Relaxed structures from a DFT study of N at the coincidence interface of W(001) with TiN(001)

They can include metastable forms and reference structures, such as a clean host or a free molecule. Learned potentials proposed many of the starting structures, and made any amorphous part.

A periodic cell (N37Ti36W71), relaxed in r2SCAN with the first 26 atoms held:
144
Lattice="6.3378 6.3378 0 -6.3378 6.3378 0 -0.3245 -0.1591 23.2528" pbc="T T T"
N -2.118 2.062 18.87
N -2.119 6.201 18.91
Ti 0.068 2.067 19.05
Ti -2.116 4.141 18.964
Ti 2.026 4.206 18.97
Ti -4.272 6.193 19.004
Ti 0.036 6.19 19.003
Ti 2.041 8.398 19.037
Ti 0.068 10.536 18.996
N -4.201 4.13 19.093
N -0.037 4.132 19.072
Ti 4.22 6.175 19.131
N -6.37 6.317 19.1
N 2.133 6.314 19.102
N -4.193 8.297 19.132
N -0.04 8.288 19.119
Ti -2.117 8.389 19.137
N -2.12 10.441 19.359
W -0.519 0.673 21.23
W -3.765 3.986 21.232
W -0.496 3.985 21.228
W 2.596 7.008 21.234
W -3.68 7.329 21.275
W -0.574 7.338 21.261
W 2.849 3.907 21.353
W -0.785 10.265 21.368
W -0.216 0.956 1.112
W -3.38 4.116 1.101
W -0.233 4.115 1.103
W 2.933 4.118 1.136
W -3.399 7.267 1.123
W -0.211 7.268 1.119
W 2.942 7.296 1.113
W -0.208 10.457 1.138
W -1.806 2.526 2.65
W 1.358 2.52 2.679
W -4.972 5.69 2.679
W -1.807 5.686 2.664
W 1.36 5.691 2.674
W 4.532 5.698 2.698
W -1.806 8.856 2.716
W 1.369 8.859 2.682
W -0.219 0.926 4.254
W -3.392 4.1 4.252
W -0.217 4.101 4.258
W 2.95 4.096 4.266
W -3.39 7.265 4.271
W -0.22 7.268 4.261
W 2.946 7.266 4.258
W -0.221 10.435 4.269
W -1.809 2.499 5.785
W 1.371 2.5 5.831
W -4.976 5.67 5.841
W -1.805 5.678 5.825
W 1.364 5.672 5.827
W 1.354 8.84 5.847
W 4.533 5.663 5.854
W -1.809 8.839 5.873
W -0.202 0.895 7.392
W -3.403 4.095 7.388
W -0.201 4.094 7.399
W 2.953 4.074 7.413
W -3.39 7.247 7.442
W 2.937 7.239 7.398
W -0.224 7.252 7.412
W -0.227 10.413 7.416
W -1.786 2.497 8.789
W 1.364 2.492 9.014
W -4.99 5.629 9.046
W -1.794 5.645 8.994
W 1.335 5.627 9.012
W 4.532 5.65 9.038
W 1.35 8.833 9.032
W -1.811 8.813 9.076
W 2.928 7.274 10.436
W -0.25 1.159 10.522
W -3.082 4.028 10.513
W 2.827 4.067 10.526
W -0.234 7.071 10.532
W -0.196 10.419 10.53
W -3.484 7.096 10.564
N -1.938 2.316 10.785
N -0.015 2.004 12.621
N 2.14 4.147 12.597
N -2.174 4.172 12.618
N -0.04 6.316 12.572
Ti -2.146 2.019 12.744
Ti -0.027 4.148 12.653
Ti -2.098 6.227 12.669
Ti 2.039 6.213 12.655
N -4.188 6.334 12.698
Ti -4.287 8.432 12.683
N -0.017 10.497 12.694
Ti -4.299 4.18 12.806
Ti -6.316 6.216 12.797
N 4.233 6.246 12.85
Ti 0.017 8.446 12.81
N 2.103 8.372 12.777
Ti -2.072 10.505 12.809
N -2.087 8.428 12.877
N -0.011 4.15 14.716
N -2.118 2.046 14.827
Ti -0.011 2.029 14.768
Ti -2.135 4.148 14.762
N -4.233 4.154 14.84
Ti 2.111 4.153 14.796
Ti -4.194 6.304 14.807
N -2.114 6.252 14.795
Ti -0.015 6.267 14.755
N 2.093 6.252 14.831
Ti 4.181 6.288 14.829
Ti -2.152 8.35 14.813
Ti 2.134 8.336 14.824
N -4.245 8.388 14.829
N -6.344 6.27 14.859
N -0.008 8.373 14.863
N -2.124 10.49 14.883
Ti -0.015 10.493 14.873
N 0.009 2.037 16.923
Ti -4.219 4.131 16.919
N -2.115 4.146 16.889
Ti -0.019 4.13 16.866
N 2.104 4.141 16.919
N -4.231 6.262 16.923
N -0.005 6.252 16.902
N 2.092 8.366 16.948
Ti -2.107 1.991 16.965
N 4.219 6.235 16.983
Ti -6.37 6.289 16.969
Ti -2.112 6.307 16.962
Ti 2.126 6.275 16.987
Ti -4.201 8.369 17.002
N -2.12 8.385 16.992
Ti -0.045 8.353 16.986
Ti -2.124 10.469 17.028
N -0.011 10.48 16.957
W -2.129 2.376 22.708
W -5.287 5.541 22.74
W 1.027 5.54 22.735
W -2.127 5.553 22.714
W 1.019 2.384 22.754
W 4.203 5.583 22.831
W 1.056 8.724 22.757
W -2.131 8.693 22.892

A periodic cell (N37Ti36W70), relaxed in r2SCAN with the first 26 atoms held:
143
Lattice="6.3378 6.3378 0 -6.3378 6.3378 0 -0.3245 -0.1591 23.2528" pbc="T T T"
N -2.118 2.062 18.87
N -2.119 6.201 18.91
Ti 0.068 2.067 19.05
Ti -2.116 4.141 18.964
Ti 2.026 4.206 18.97
Ti -4.272 6.193 19.004
Ti 0.036 6.19 19.003
Ti 2.041 8.398 19.037
Ti 0.068 10.536 18.996
N -4.201 4.13 19.093
N -0.037 4.132 19.072
Ti 4.22 6.175 19.131
N -6.37 6.317 19.1
N 2.133 6.314 19.102
N -4.193 8.297 19.132
N -0.04 8.288 19.119
Ti -2.117 8.389 19.137
N -2.12 10.441 19.359
W -0.519 0.673 21.23
W -3.765 3.986 21.232
W -0.496 3.985 21.228
W 2.596 7.008 21.234
W -3.68 7.329 21.275
W -0.574 7.338 21.261
W 2.849 3.907 21.353
W -0.785 10.265 21.368
W -0.255 0.991 1.136
W -3.419 4.15 1.127
W -0.27 4.15 1.126
W -3.439 7.304 1.146
W -0.25 7.302 1.147
W 2.904 7.33 1.14
W 2.894 4.155 1.157
W -0.247 10.492 1.163
W -1.862 2.575 2.695
W 1.301 2.571 2.713
W -5.028 5.741 2.717
W -1.861 5.734 2.697
W 1.306 5.741 2.714
W 4.475 5.75 2.731
W -1.861 8.907 2.748
W 1.315 8.908 2.719
W -0.295 0.999 4.298
W -3.462 4.16 4.296
W -0.291 4.165 4.305
W 2.876 4.163 4.304
W -3.464 7.332 4.307
W -0.29 7.334 4.307
W 2.874 7.333 4.313
W -0.295 10.503 4.304
W -1.89 2.584 5.871
W 1.275 2.587 5.889
W -5.076 5.762 5.889
W -1.893 5.757 5.858
W 1.272 5.754 5.891
W 4.438 5.754 5.901
W -1.898 8.922 5.912
W 1.264 8.92 5.905
W -3.512 4.213 7.422
W 2.836 4.17 7.448
W -0.332 10.505 7.447
W -0.31 1.008 7.457
W -0.333 4.17 7.481
W -3.492 7.337 7.485
W -0.332 7.325 7.48
W 2.839 7.364 7.492
W -1.955 2.648 9.027
W -1.946 5.738 8.997
W 1.225 2.606 9.092
W -5.118 5.757 9.096
W 1.239 5.753 9.094
W 4.397 5.779 9.055
W -1.927 8.911 9.086
W 1.242 9.001 9.164
N 2.932 9.46 10.315
W 2.754 4.168 10.545
W -0.411 10.567 10.525
W -0.41 1.168 10.569
W -0.408 7.113 10.584
W -3.485 7.156 10.579
W 2.858 7.385 10.631
Ti -4.085 4.044 11.89
N -0.009 1.938 12.575
Ti 0.009 4.105 12.59
N 2.173 4.111 12.628
N -4.101 6.242 12.556
N -0.016 6.28 12.574
N 0.088 10.449 12.623
Ti -2.056 2.078 12.73
N -2.099 4.101 12.679
Ti -6.169 6.133 12.722
Ti -2.065 6.128 12.705
Ti 2.047 6.131 12.728
N 2.215 8.299 12.651
Ti -4.281 8.427 12.708
N 4.272 6.194 12.808
N -2.07 8.366 12.791
Ti 0.143 8.435 12.754
Ti -2.054 10.435 12.789
Ti 0.022 1.992 14.725
N 0.019 4.114 14.708
Ti 0.009 6.236 14.742
N -2.076 2.006 14.789
N -4.195 4.118 14.833
Ti -2.132 4.126 14.787
Ti 2.144 4.118 14.8
N -6.302 6.234 14.821
Ti -4.168 6.203 14.756
N -2.083 6.218 14.786
N 2.135 6.237 14.827
Ti 4.242 6.25 14.752
N -4.202 8.335 14.812
Ti -2.096 8.309 14.761
N 0.03 8.343 14.832
Ti 2.156 8.362 14.773
Ti 0.075 10.462 14.822
N -2.079 10.454 14.861
N 0.024 2.014 16.905
Ti -4.208 4.114 16.939
N -2.103 4.124 16.895
Ti 0.004 4.112 16.881
N 2.128 4.123 16.915
N -4.215 6.24 16.899
N 0.013 6.237 16.896
Ti -2.103 6.29 16.938
Ti 2.147 6.263 16.949
N 2.114 8.353 16.919
N 0.01 10.462 16.932
Ti -2.095 1.972 16.956
N 4.237 6.218 16.965
Ti -6.348 6.268 16.953
Ti -4.187 8.344 16.961
Ti -0.023 8.341 16.959
N -2.103 8.369 16.973
Ti -2.1 10.454 16.989
W -2.151 2.391 22.73
W -2.15 5.573 22.732
W 1.001 2.402 22.766
W -5.309 5.559 22.76
W 1.004 5.562 22.753
W 4.183 5.595 22.844
W 1.033 8.743 22.773
W -2.151 8.712 22.909

A slab (N37Ti36W71), relaxed in r2SCAN with the first 26 atoms held:
144
Lattice="6.3378 6.3378 0 -6.3378 6.3378 0 0 0 34.14" pbc="T T F"
N 4.22 8.4 12.74
Ti -2.116 4.141 12.835
Ti 2.026 4.206 12.84
N -2.119 6.201 12.781
Ti 0.068 2.067 12.921
N -0.037 4.132 12.942
Ti -4.272 6.193 12.874
Ti 0.036 6.19 12.873
Ti 2.041 8.398 12.907
Ti 0.068 10.536 12.866
Ti 4.22 6.175 13.001
N 2.133 6.314 12.973
N 6.306 6.317 12.971
N -4.193 8.297 13.003
N -0.04 8.288 12.989
Ti -2.117 8.389 13.007
N 2.137 10.468 12.963
N -2.12 10.441 13.229
W -0.519 0.673 15.1
W -3.765 3.986 15.102
W -0.496 3.985 15.098
W 2.596 7.008 15.104
W -3.68 7.329 15.145
W -0.574 7.338 15.132
W 2.849 3.907 15.223
W -0.785 10.265 15.238
N -0.006 2.019 6.5
N -2.118 4.13 6.495
N 2.115 4.128 6.529
N -4.228 6.247 6.506
N -0.008 6.248 6.504
N 4.22 6.244 6.5
N -2.118 8.356 6.508
N 2.109 8.356 6.502
N -0.012 10.467 6.529
Ti 4.22 8.356 6.644
Ti -0.006 4.129 6.667
Ti -2.119 6.244 6.652
Ti 2.112 6.244 6.678
Ti -4.227 8.355 6.68
Ti -0.009 8.356 6.681
Ti -2.117 10.469 6.691
Ti 2.108 10.468 6.669
Ti -0.009 12.582 6.679
N -2.118 6.246 8.645
N 4.22 8.355 8.639
Ti 0.002 2.018 8.665
Ti -2.118 4.134 8.656
N -0.006 4.129 8.655
Ti 2.105 4.136 8.713
Ti -4.238 6.241 8.677
Ti 0.003 6.241 8.675
N 2.113 6.247 8.68
Ti 4.22 6.242 8.66
N -4.227 8.359 8.685
Ti -2.118 8.358 8.668
N -0.009 8.359 8.684
Ti 2.1 8.357 8.668
N -2.117 10.47 8.699
Ti -0.002 10.474 8.714
N 2.107 10.468 8.659
N -0.01 12.584 8.683
Ti -0.018 4.121 10.746
N 0.006 2.023 10.804
N -2.119 4.132 10.767
N 2.114 4.132 10.808
N -4.233 6.245 10.794
N -0.003 6.245 10.791
N 4.22 6.23 10.835
Ti -2.118 6.288 10.802
Ti 2.136 6.276 10.796
Ti -4.198 8.348 10.82
Ti -0.041 8.347 10.816
Ti 4.224 8.325 10.817
N -2.118 8.373 10.847
N 2.097 8.361 10.803
Ti -2.116 10.46 10.844
N -0.012 10.47 10.819
Ti 2.116 10.46 10.755
Ti -0.033 12.614 10.8
W -2.132 2.385 16.591
W 1.018 2.394 16.637
W -5.287 5.553 16.624
W -2.13 5.563 16.6
W 1.023 5.551 16.618
W 1.054 8.735 16.638
W 4.202 5.59 16.712
W -2.132 8.704 16.777
W -3.708 3.975 18.246
W -0.56 3.974 18.247
W -0.544 0.815 18.256
W 2.606 3.978 18.278
W -3.727 7.126 18.266
W -0.54 7.128 18.262
W 2.614 7.152 18.26
W -0.535 10.317 18.283
W -2.136 2.392 19.807
W 1.028 2.386 19.834
W -5.3 5.558 19.833
W -2.135 5.551 19.821
W 1.032 5.557 19.825
W 4.204 5.564 19.848
W 1.04 8.726 19.832
W -2.134 8.725 19.863
W -0.552 0.803 21.415
W -3.721 3.971 21.414
W -0.553 3.971 21.421
W 2.619 3.972 21.42
W -3.719 7.142 21.424
W -0.549 7.14 21.414
W 2.618 7.142 21.425
W -0.548 10.313 21.421
W -2.138 2.384 22.98
W 1.03 2.384 23.007
W -5.297 5.563 23.013
W -2.137 5.552 23.005
W 1.03 5.552 22.99
W 4.206 5.553 23.009
W -2.138 8.722 23.016
W 1.031 8.728 23.003
W -0.548 0.812 24.577
W 2.615 3.938 24.56
W -3.711 3.975 24.577
W -0.568 3.954 24.591
W -0.584 7.137 24.559
W 2.622 7.144 24.593
W -3.701 7.158 24.604
W -0.541 10.318 24.566
W 1.004 5.527 26.08
W -2.124 2.399 26.154
W 1.054 2.397 26.233
W 4.178 5.523 26.174
W -5.27 5.59 26.191
W -2.124 5.578 26.233
W -2.115 8.747 26.243
W 1.001 8.7 26.171
W 2.447 4.124 27.643
W -0.394 6.972 27.643
W 5.593 7.017 27.622
W -3.602 7.255 27.622
W 2.492 10.119 27.622
W -0.393 10.46 27.598
W 2.695 7.218 27.681
N 1.285 5.807 28.201

A slab (N37Ti36W70), relaxed in r2SCAN with the first 26 atoms held:
143
Lattice="6.3378 6.3378 0 -6.3378 6.3378 0 0 0 34.14" pbc="T T F"
N 4.22 8.4 12.74
Ti -2.116 4.141 12.835
Ti 2.026 4.206 12.84
N -2.119 6.201 12.781
Ti 0.068 2.067 12.921
N -0.037 4.132 12.942
Ti -4.272 6.193 12.874
Ti 0.036 6.19 12.873
Ti 2.041 8.398 12.907
Ti 0.068 10.536 12.866
Ti 4.22 6.175 13.001
N 2.133 6.314 12.973
N 6.306 6.317 12.971
N -4.193 8.297 13.003
N -0.04 8.288 12.989
Ti -2.117 8.389 13.007
N 2.137 10.468 12.963
N -2.12 10.441 13.229
W -0.519 0.673 15.1
W -3.765 3.986 15.102
W -0.496 3.985 15.098
W 2.596 7.008 15.104
W -3.68 7.329 15.145
W -0.574 7.338 15.132
W 2.849 3.907 15.223
W -0.785 10.265 15.238
N -0.006 2.019 6.5
N -2.118 4.13 6.495
N 2.115 4.128 6.528
N -4.228 6.247 6.506
N -0.008 6.248 6.504
N 4.22 6.244 6.501
N -2.118 8.356 6.508
N 2.109 8.356 6.502
N -0.013 10.467 6.529
Ti 4.22 8.356 6.644
Ti -0.005 4.13 6.667
Ti -2.119 6.245 6.652
Ti 2.112 6.244 6.678
Ti -4.227 8.355 6.68
Ti -0.008 8.356 6.68
Ti -2.118 10.469 6.691
Ti 2.108 10.469 6.669
Ti -0.009 12.582 6.679
N -2.118 6.246 8.645
N 4.22 8.355 8.639
Ti 0.002 2.017 8.665
Ti -2.119 4.134 8.656
N -0.006 4.129 8.655
Ti 2.105 4.136 8.713
Ti -4.238 6.241 8.677
Ti 0.003 6.241 8.675
N 2.113 6.247 8.68
Ti 4.22 6.242 8.66
N -4.227 8.359 8.685
Ti -2.118 8.358 8.667
N -0.009 8.359 8.684
Ti 2.101 8.357 8.668
N -2.117 10.47 8.699
Ti -0.002 10.473 8.713
N 2.108 10.468 8.659
N -0.01 12.584 8.683
Ti -0.018 4.121 10.746
N 0.006 2.023 10.804
N -2.119 4.132 10.767
N 2.114 4.132 10.808
N -4.233 6.245 10.793
N -0.003 6.245 10.791
N 4.22 6.23 10.835
Ti -2.118 6.288 10.802
Ti 2.136 6.277 10.796
Ti -4.198 8.348 10.82
Ti -0.041 8.347 10.816
Ti 4.224 8.325 10.817
N -2.118 8.373 10.847
N 2.097 8.361 10.803
Ti -2.116 10.46 10.844
N -0.012 10.47 10.82
Ti 2.116 10.46 10.755
Ti -0.034 12.614 10.801
W -2.13 2.386 16.596
W 1.019 2.395 16.637
W -5.286 5.553 16.625
W -2.128 5.565 16.598
W 1.025 5.552 16.62
W 1.055 8.735 16.637
W 4.202 5.591 16.713
W -2.13 8.705 16.778
W -3.706 3.976 18.25
W -0.557 3.976 18.247
W -0.543 0.817 18.255
W 2.607 3.98 18.28
W -3.726 7.129 18.267
W -0.537 7.13 18.266
W 2.617 7.155 18.258
W -0.534 10.319 18.281
W -2.132 2.396 19.815
W 1.031 2.39 19.832
W -5.297 5.561 19.833
W -2.131 5.554 19.813
W 1.035 5.56 19.829
W 4.207 5.568 19.848
W 1.044 8.73 19.831
W -2.133 8.727 19.865
W -0.546 0.81 21.407
W -3.716 3.978 21.421
W -0.548 3.978 21.423
W 2.624 3.976 21.424
W -3.718 7.141 21.425
W -0.547 7.142 21.428
W 2.624 7.147 21.418
W -0.546 10.313 21.415
W -2.125 2.399 22.998
W 1.038 2.397 23.001
W -5.299 5.56 23.001
W -2.131 5.561 22.986
W 1.031 5.56 22.991
W 4.202 5.56 23.001
W -2.126 8.721 23.014
W 1.038 8.723 22.998
W -0.557 0.822 24.542
W -0.558 10.299 24.544
W -3.711 3.976 24.593
W -0.544 3.993 24.61
W 2.621 3.978 24.578
W -3.708 7.146 24.593
W -0.545 7.127 24.61
W 2.623 7.14 24.578
W -2.114 5.559 26.138
W -2.147 2.386 26.192
W 1.003 2.408 26.187
W -5.333 5.564 26.157
W 1.103 5.559 26.163
W 4.213 5.557 26.193
W -2.152 8.738 26.21
W 1.003 8.71 26.176
W -0.542 0.821 27.539
W -0.503 10.304 27.542
W 2.645 3.949 27.573
W -3.786 4.016 27.647
W -3.773 7.077 27.645
W 2.666 7.196 27.575
N -2.742 5.544 28.219

A slab (N37Ti36W71), relaxed in r2SCAN with the first 26 atoms held:
144
Lattice="6.3378 6.3378 0 -6.3378 6.3378 0 0 0 34.14" pbc="T T F"
N 4.22 8.4 12.74
Ti -2.116 4.141 12.835
Ti 2.026 4.206 12.84
N -2.119 6.201 12.781
Ti 0.068 2.067 12.921
N -0.037 4.132 12.942
Ti -4.272 6.193 12.874
Ti 0.036 6.19 12.873
Ti 2.041 8.398 12.907
Ti 0.068 10.536 12.866
Ti 4.22 6.175 13.001
N 2.133 6.314 12.973
N 6.306 6.317 12.971
N -4.193 8.297 13.003
N -0.04 8.288 12.989
Ti -2.117 8.389 13.007
N 2.137 10.468 12.963
N -2.12 10.441 13.229
W -0.519 0.673 15.1
W -3.765 3.986 15.102
W -0.496 3.985 15.098
W 2.596 7.008 15.104
W -3.68 7.329 15.145
W -0.574 7.338 15.132
W 2.849 3.907 15.223
W -0.785 10.265 15.238
N -0.006 2.019 6.5
N -2.118 4.13 6.495
N 2.115 4.128 6.529
N -4.228 6.247 6.506
N -0.008 6.248 6.504
N 4.22 6.244 6.501
N -2.117 8.356 6.508
N 2.109 8.357 6.502
N -0.012 10.467 6.529
Ti 4.22 8.357 6.644
Ti -0.005 4.13 6.667
Ti -2.118 6.245 6.652
Ti 2.112 6.244 6.678
Ti -4.228 8.355 6.68
Ti -0.008 8.356 6.681
Ti -2.118 10.468 6.691
Ti 2.109 10.469 6.669
Ti -0.01 12.582 6.679
N -2.118 6.246 8.645
N 4.22 8.356 8.639
Ti 0.002 2.017 8.665
Ti -2.118 4.134 8.656
N -0.006 4.129 8.655
Ti 2.105 4.136 8.713
Ti -4.238 6.241 8.677
Ti 0.003 6.241 8.675
N 2.113 6.247 8.68
Ti 4.22 6.242 8.66
N -4.227 8.359 8.685
Ti -2.118 8.358 8.668
N -0.008 8.359 8.684
Ti 2.101 8.357 8.668
N -2.117 10.47 8.699
Ti -0.002 10.474 8.714
N 2.108 10.468 8.659
N -0.01 12.584 8.683
Ti -0.018 4.121 10.746
N 0.007 2.024 10.804
N -2.119 4.132 10.767
N 2.114 4.132 10.808
N -4.233 6.245 10.794
N -0.003 6.246 10.79
N 4.22 6.23 10.835
Ti -2.118 6.288 10.802
Ti 2.136 6.277 10.796
Ti -4.198 8.348 10.82
Ti -0.041 8.347 10.816
Ti 4.224 8.325 10.817
N -2.118 8.373 10.847
N 2.097 8.361 10.803
Ti -2.116 10.46 10.843
N -0.012 10.47 10.82
Ti 2.116 10.46 10.755
Ti -0.034 12.614 10.8
W -2.13 2.387 16.594
W 1.02 2.396 16.637
W -5.286 5.554 16.622
W -2.128 5.565 16.6
W 1.024 5.553 16.62
W 1.056 8.736 16.638
W 4.203 5.592 16.713
W -2.13 8.706 16.777
W -3.705 3.979 18.246
W -0.556 3.978 18.247
W -0.542 0.818 18.256
W 2.608 3.983 18.277
W -3.723 7.13 18.268
W -0.535 7.131 18.261
W 2.617 7.157 18.26
W -0.533 10.32 18.284
W -2.13 2.398 19.809
W 1.032 2.392 19.832
W -5.297 5.561 19.826
W -2.131 5.556 19.819
W 1.038 5.564 19.833
W 4.209 5.57 19.848
W 1.046 8.731 19.832
W -2.13 8.729 19.861
W -0.548 0.812 21.413
W -3.712 3.976 21.411
W -0.544 3.981 21.422
W 2.624 3.979 21.419
W -3.715 7.146 21.424
W -0.543 7.146 21.413
W 2.623 7.149 21.427
W -0.547 10.315 21.422
W -2.125 2.399 22.988
W 1.037 2.402 23.002
W -5.3 5.56 22.987
W -2.121 5.561 22.999
W 1.037 5.561 23.017
W 4.198 5.564 23.013
W -2.132 8.729 23.012
W 1.041 8.721 23.007
W -0.56 0.831 24.56
W -3.693 3.964 24.56
W -0.526 3.998 24.615
W 2.604 3.98 24.563
W -0.542 7.127 24.562
W 2.622 7.146 24.615
W -3.696 7.164 24.578
W -0.567 10.294 24.556
W -5.299 5.563 26.032
W -2.094 2.432 26.164
W 1.06 2.392 26.2
W 4.176 5.55 26.201
W -2.13 5.586 26.2
W -2.131 8.731 26.2
W 1.025 8.7 26.2
W 1.04 5.565 26.256
W -0.575 0.632 27.64
W -3.89 3.948 27.641
W 2.667 3.895 27.589
W -3.859 7.003 27.65
W -0.627 7.192 27.59
W -0.393 10.467 27.62
W 2.852 7.378 27.667
N -5.28 5.581 28.236

A slab (N37Ti36W71), relaxed in r2SCAN with the first 26 atoms held:
144
Lattice="6.3378 6.3378 0 -6.3378 6.3378 0 0 0 34.14" pbc="T T F"
N 4.22 8.4 12.74
Ti -2.116 4.141 12.835
Ti 2.026 4.206 12.84
N -2.119 6.201 12.781
Ti 0.068 2.067 12.921
N -0.037 4.132 12.942
Ti -4.272 6.193 12.874
Ti 0.036 6.19 12.873
Ti 2.041 8.398 12.907
Ti 0.068 10.536 12.866
Ti 4.22 6.175 13.001
N 2.133 6.314 12.973
N 6.306 6.317 12.971
N -4.193 8.297 13.003
N -0.04 8.288 12.989
Ti -2.117 8.389 13.007
N 2.137 10.468 12.963
N -2.12 10.441 13.229
W -0.519 0.673 15.1
W -3.765 3.986 15.102
W -0.496 3.985 15.098
W 2.596 7.008 15.104
W -3.68 7.329 15.145
W -0.574 7.338 15.132
W 2.849 3.907 15.223
W -0.785 10.265 15.238
N -2.677 3.588 5.383
N -0.007 2.027 6.499
N 2.133 4.127 6.522
N -2.045 4.203 6.467
N -4.22 6.249 6.505
N -0.002 6.255 6.525
N 4.228 6.257 6.51
N -2.12 8.378 6.495
Ti 4.192 8.355 6.54
N -0.001 10.473 6.534
N 2.037 8.287 6.589
Ti 2.102 10.437 6.559
Ti 0.085 4.147 6.68
Ti 2.112 6.25 6.7
Ti -2.104 6.34 6.663
Ti -4.227 8.355 6.679
Ti -0.01 8.358 6.701
Ti -2.127 10.454 6.689
Ti -0.008 12.585 6.67
Ti -2.131 4.125 8.639
N 4.222 8.358 8.618
N 2.105 10.47 8.639
Ti -0.012 2.023 8.653
N -0.006 4.13 8.661
Ti 2.098 4.137 8.716
Ti -4.236 6.224 8.669
N -2.12 6.246 8.652
Ti -0.004 6.234 8.687
N 2.113 6.249 8.692
Ti 4.22 6.253 8.668
N -4.231 8.357 8.684
Ti -2.121 8.355 8.667
N -0.008 8.362 8.696
Ti 2.113 8.372 8.681
N -2.115 10.474 8.696
Ti 0.011 10.477 8.725
N -0.009 12.585 8.673
Ti -0.022 4.121 10.736
N 0.005 2.024 10.801
N -2.122 4.126 10.751
N 2.119 4.13 10.812
N -4.233 6.246 10.792
N -0.002 6.246 10.795
N 4.22 6.234 10.833
Ti -2.118 6.29 10.795
Ti 2.138 6.274 10.803
Ti -4.196 8.347 10.818
Ti -0.047 8.349 10.827
Ti 4.23 8.321 10.828
N 2.099 8.362 10.808
Ti -2.108 10.461 10.841
N -0.008 10.469 10.818
Ti 2.114 10.462 10.771
Ti -0.033 12.615 10.787
N -2.121 8.376 10.851
W -2.131 2.386 16.595
W 1.019 2.395 16.638
W -5.288 5.554 16.624
W -2.129 5.565 16.6
W 1.024 5.552 16.62
W 1.056 8.735 16.637
W 4.203 5.591 16.712
W -2.13 8.705 16.779
W -3.707 3.976 18.247
W -0.558 3.976 18.248
W -0.543 0.816 18.258
W 2.607 3.98 18.278
W -3.725 7.128 18.267
W -0.537 7.129 18.262
W 2.616 7.155 18.261
W -0.534 10.318 18.284
W -2.133 2.394 19.812
W 1.03 2.389 19.832
W -5.298 5.559 19.831
W -2.133 5.553 19.82
W 1.035 5.561 19.833
W 4.207 5.567 19.848
W 1.043 8.728 19.832
W -2.131 8.727 19.865
W -0.549 0.806 21.416
W -3.717 3.973 21.414
W -0.548 3.975 21.422
W 2.621 3.974 21.418
W -3.716 7.143 21.42
W -0.547 7.142 21.413
W 2.621 7.145 21.426
W -0.546 10.313 21.424
W -2.13 2.391 22.988
W 1.032 2.393 23
W -5.299 5.56 23.001
W -2.128 5.553 22.997
W 1.031 5.554 23.008
W 4.202 5.559 23.008
W -2.134 8.725 23.014
W 1.037 8.723 23.002
W -0.553 0.817 24.573
W -3.705 3.969 24.573
W -0.541 3.98 24.614
W 2.6 3.962 24.556
W -0.559 7.121 24.555
W 2.619 7.141 24.598
W -3.698 7.16 24.575
W -0.548 10.311 24.572
W -2.112 2.41 26.148
W -5.271 5.589 26.146
W 1.053 2.392 26.199
W 1.028 5.55 26.219
W 4.171 5.518 26.17
W -2.128 5.575 26.198
W -2.133 8.728 26.215
W 0.997 8.694 26.168
W 2.609 3.946 27.572
W 5.629 6.953 27.63
W -0.573 7.134 27.572
W -3.693 7.159 27.584
W 2.812 7.336 27.645
W 2.432 10.154 27.629
W -0.339 10.517 27.641
